Relaxed crystal structures

MgSe (P4332), relaxed in r2SCAN+rVV10:
{"group": "P4_332", "cell": {"a": 6.982}, "sites": [["Mg", "4a", 0.125, 0.125, 0.125], ["Se", "4b", 0.625, 0.625, 0.625]]}
